Relaxed crystal structures

Hg24Zn7NbSe32 (I-42m), relaxed in r2SCAN+rVV10:
{"group": "I-42m", "cell": {"a": 12.085, "c": 24.057}, "sites": [["Hg", "4d", 0, 0.5, 0.25], ["Hg", "4e", 0, 0, 0.2495], ["Hg", "8i", 0.2463, 0.2463, 0.0011], ["Hg", "16j", 0.0011, 0.2492, 0.1251], ["Hg", "16j", 0.0024, 0.2551, 0.6272], ["Zn", "2a", 0, 0, 0], ["Zn", "4c", 0, 0.5, 0], ["Zn", "8i", 0.2499, 0.2499, 0.7498], ["Nb", "2b", 0, 0, 0.5], ["Se", "8i", 0.1163, 0.1163, 0.9405], ["Se", "8i", 0.1199, 0.1199, 0.4393], ["Se", "8i", 0.1325, 0.1325, 0.6911], ["Se", "8i", 0.133, 0.133, 0.1913], ["Se", "16j", 0.1169, 0.3829, 0.0589], ["Se", "16j", 0.1316, 0.3658, 0.8087]]}

Hg24Zn7ReSe32 (I-42m), relaxed in r2SCAN+rVV10:
{"group": "I-42m", "cell": {"a": 12.061, "c": 24.025}, "sites": [["Hg", "4d", 0, 0.5, 0.25], ["Hg", "4e", 0, 0, 0.2503], ["Hg", "8i", 0.2487, 0.2487, 0.0002], ["Hg", "16j", 0.0018, 0.249, 0.8749], ["Hg", "16j", 0.0015, 0.2532, 0.374], ["Zn", "2a", 0, 0, 0], ["Zn", "4c", 0, 0.5, 0], ["Zn", "8i", 0.2497, 0.2497, 0.2498], ["Re", "2b", 0, 0, 0.5], ["Se", "8i", 0.1127, 0.1127, 0.5577], ["Se", "8i", 0.1169, 0.1169, 0.0595], ["Se", "8i", 0.1327, 0.1327, 0.3089], ["Se", "8i", 0.133, 0.133, 0.8084], ["Se", "16j", 0.1172, 0.3826, 0.9414], ["Se", "16j", 0.1324, 0.3663, 0.1907]]}

Hg24Zn7PdSe32 (C2), relaxed in r2SCAN:
{"group": "C2", "cell": {"a": 26.995, "b": 12.05, "c": 12.145, "beta": 116.31}, "sites": [["Hg", "4c", 0.0008, 0, 0.2533], ["Hg", "4c", 0.0022, 0.5039, 0.7537], ["Hg", "4c", 0.1235, 0.0001, 0.6224], ["Hg", "4c", 0.1238, 0.2563, 0.3741], ["Hg", "4c", 0.1248, 0.0049, 0.1253], ["Hg", "4c", 0.1253, 0.25, 0.8746], ["Hg", "4c", 0.1247, 0.5008, 0.1266], ["Hg", "4c", 0.1246, 0.5043, 0.6282], ["Hg", "4c", 0.1248, 0.7528, 0.3737], ["Hg", "4c", 0.1294, 0.753, 0.8905], ["Hg", "4c", 0.2477, 0.2535, 0.7434], ["Hg", "4c", 0.2487, 0.7535, 0.7484], ["Zn", "2a", 0, 0.2515, 0], ["Zn", "2a", 0, 0.7542, 0], ["Zn", "2b", 0, 0.255, 0.5], ["Zn", "4c", 0.2497, 0.0027, 0.9991], ["Zn", "4c", 0.2497, 0.0038, 0.4994], ["Pd", "2b", 0, 0.7368, 0.5], ["Se", "4c", 0.0583, 0.3751, 0.4415], ["Se", "4c", 0.0576, 0.8654, 0.4429], ["Se", "4c", 0.0586, 0.1363, 0.1778], ["Se", "4c", 0.0586, 0.1363, 0.6751], ["Se", "4c", 0.0587, 0.6362, 0.1756], ["Se", "4c", 0.0592, 0.8723, 0.9427], ["Se", "4c", 0.0597, 0.3687, 0.9433], ["Se", "4c", 0.0637, 0.6397, 0.6911], ["Se", "4c", 0.189, 0.1198, 0.5546], ["Se", "4c", 0.1903, 0.8866, 0.8237], ["Se", "4c", 0.1911, 0.3859, 0.8246], ["Se", "4c", 0.1905, 0.6204, 0.5577], ["Se", "4c", 0.1908, 0.8867, 0.3236], ["Se", "4c", 0.1916, 0.121, 0.0598], ["Se", "4c", 0.1916, 0.3859, 0.3253], ["Se", "4c", 0.1935, 0.6183, 0.0674]]}

Hg3ZnSe4 (I-42m), relaxed in r2SCANh:
{"group": "I-42m", "cell": {"a": 6.038, "c": 12.048}, "sites": [["Hg", "2a", 0, 0, 0], ["Hg", "4d", 0, 0.5, 0.25], ["Zn", "2b", 0, 0, 0.5], ["Se", "8i", 0.2352, 0.2352, 0.3816]]}

Hg24Zn7TaSe32 (I-42m), relaxed in r2SCAN+rVV10:
{"group": "I-42m", "cell": {"a": 12.083, "c": 24.065}, "sites": [["Hg", "4d", 0, 0.5, 0.25], ["Hg", "4e", 0, 0, 0.2493], ["Hg", "8i", 0.2462, 0.2462, 0.0012], ["Hg", "16j", 0.0012, 0.2493, 0.1251], ["Hg", "16j", 0.0026, 0.2552, 0.6273], ["Zn", "2a", 0, 0, 0], ["Zn", "4c", 0, 0.5, 0], ["Zn", "8i", 0.2498, 0.2498, 0.7498], ["Ta", "2b", 0, 0, 0.5], ["Se", "8i", 0.1163, 0.1163, 0.9404], ["Se", "8i", 0.1183, 0.1183, 0.44], ["Se", "8i", 0.1323, 0.1323, 0.6913], ["Se", "8i", 0.1331, 0.1331, 0.1912], ["Se", "16j", 0.1168, 0.383, 0.0588], ["Se", "16j", 0.1317, 0.3657, 0.8088]]}

Hg24Zn7RhSe32 (I-42m), relaxed in r2SCAN+rVV10:
{"group": "I-42m", "cell": {"a": 12.042, "c": 24}, "sites": [["Hg", "4d", 0, 0.5, 0.25], ["Hg", "4e", 0, 0, 0.2515], ["Hg", "8i", 0.2494, 0.2494, 0.0013], ["Hg", "16j", 0.0014, 0.2517, 0.6253], ["Hg", "16j", 0.0021, 0.2497, 0.8751], ["Zn", "2a", 0, 0, 0], ["Zn", "4c", 0, 0.5, 0], ["Zn", "8i", 0.2493, 0.2493, 0.2502], ["Rh", "2b", 0, 0, 0.5], ["Se", "8i", 0.1165, 0.1165, 0.0596], ["Se", "8i", 0.117, 0.117, 0.5592], ["Se", "8i", 0.1329, 0.1329, 0.3099], ["Se", "8i", 0.1326, 0.1326, 0.8083], ["Se", "16j", 0.1173, 0.3821, 0.4413], ["Se", "16j", 0.1317, 0.3661, 0.1911]]}

Hg24Zn7MoSe32 (C2), relaxed in r2SCAN+rVV10:
{"group": "C2", "cell": {"a": 26.871, "b": 12.021, "c": 12.114, "beta": 116.4}, "sites": [["Hg", "4c", 0.0003, 0, 0.2456], ["Hg", "4c", 0.0006, 0.5036, 0.7513], ["Hg", "4c", 0.1242, 0.756, 0.3742], ["Hg", "4c", 0.1248, 0.0009, 0.1261], ["Hg", "4c", 0.1251, 0.5025, 0.6267], ["Hg", "4c", 0.1247, 0.5057, 0.1255], ["Hg", "4c", 0.1254, 0.7495, 0.874], ["Hg", "4c", 0.1257, 0.003, 0.6277], ["Hg", "4c", 0.1267, 0.2495, 0.3725], ["Hg", "4c", 0.131, 0.2555, 0.8964], ["Hg", "4c", 0.2472, 0.7551, 0.7423], ["Hg", "4c", 0.2495, 0.7546, 0.2495], ["Zn", "2a", 0, 0.2547, 0], ["Zn", "2a", 0, 0.7533, 0], ["Zn", "2b", 0, 0.7555, 0.5], ["Zn", "4c", 0.2494, 0.5029, 0.9989], ["Zn", "4c", 0.2498, 0.5044, 0.4993], ["Mo", "2b", 0, 0.2404, 0.5], ["Se", "4c", 0.0573, 0.3654, 0.4423], ["Se", "4c", 0.0583, 0.6366, 0.6741], ["Se", "4c", 0.0587, 0.1368, 0.1749], ["Se", "4c", 0.0591, 0.3723, 0.9429], ["Se", "4c", 0.0588, 0.638, 0.1772], ["Se", "4c", 0.0587, 0.8748, 0.4425], ["Se", "4c", 0.0601, 0.869, 0.9431], ["Se", "4c", 0.0627, 0.1406, 0.6908], ["Se", "4c", 0.189, 0.6199, 0.5543], ["Se", "4c", 0.1911, 0.1215, 0.5597], ["Se", "4c", 0.1905, 0.3854, 0.8239], ["Se", "4c", 0.1906, 0.3879, 0.3235], ["Se", "4c", 0.1913, 0.6208, 0.0591], ["Se", "4c", 0.1914, 0.8871, 0.3258], ["Se", "4c", 0.1909, 0.8868, 0.825], ["Se", "4c", 0.1943, 0.1179, 0.0689]]}

Hg24Zn7TcSe32 (I-42m), relaxed in r2SCAN+rVV10:
{"group": "I-42m", "cell": {"a": 12.064, "c": 24.042}, "sites": [["Hg", "4d", 0, 0.5, 0.25], ["Hg", "4e", 0, 0, 0.2506], ["Hg", "8i", 0.2465, 0.2465, 0.0004], ["Hg", "16j", 0.0011, 0.2536, 0.6264], ["Hg", "16j", 0.002, 0.25, 0.8751], ["Zn", "2a", 0, 0, 0], ["Zn", "4c", 0, 0.5, 0], ["Zn", "8i", 0.249, 0.249, 0.2505], ["Tc", "2b", 0, 0, 0.5], ["Se", "8i", 0.1155, 0.1155, 0.06], ["Se", "8i", 0.1221, 0.1221, 0.5611], ["Se", "8i", 0.1324, 0.1324, 0.3099], ["Se", "8i", 0.1328, 0.1328, 0.8084], ["Se", "16j", 0.117, 0.3822, 0.4411], ["Se", "16j", 0.1308, 0.3651, 0.1917]]}

AgHg24Zn7Se32 (I-42m), relaxed in r2SCAN+rVV10:
{"group": "I-42m", "cell": {"a": 12.06, "c": 24}, "sites": [["Ag", "2a", 0, 0, 0], ["Hg", "4d", 0, 0.5, 0.25], ["Hg", "4e", 0, 0, 0.2476], ["Hg", "8i", 0.248, 0.248, 0.4983], ["Hg", "16j", 0.0018, 0.2497, 0.6251], ["Hg", "16j", 0.0026, 0.2526, 0.8747], ["Zn", "2b", 0, 0, 0.5], ["Zn", "4c", 0, 0.5, 0], ["Zn", "8i", 0.249, 0.249, 0.2495], ["Se", "8i", 0.1154, 0.1154, 0.4401], ["Se", "8i", 0.1233, 0.1233, 0.9382], ["Se", "8i", 0.1322, 0.1322, 0.692], ["Se", "8i", 0.1331, 0.1331, 0.1894], ["Se", "16j", 0.1176, 0.3822, 0.5589], ["Se", "16j", 0.1307, 0.3655, 0.3083]]}
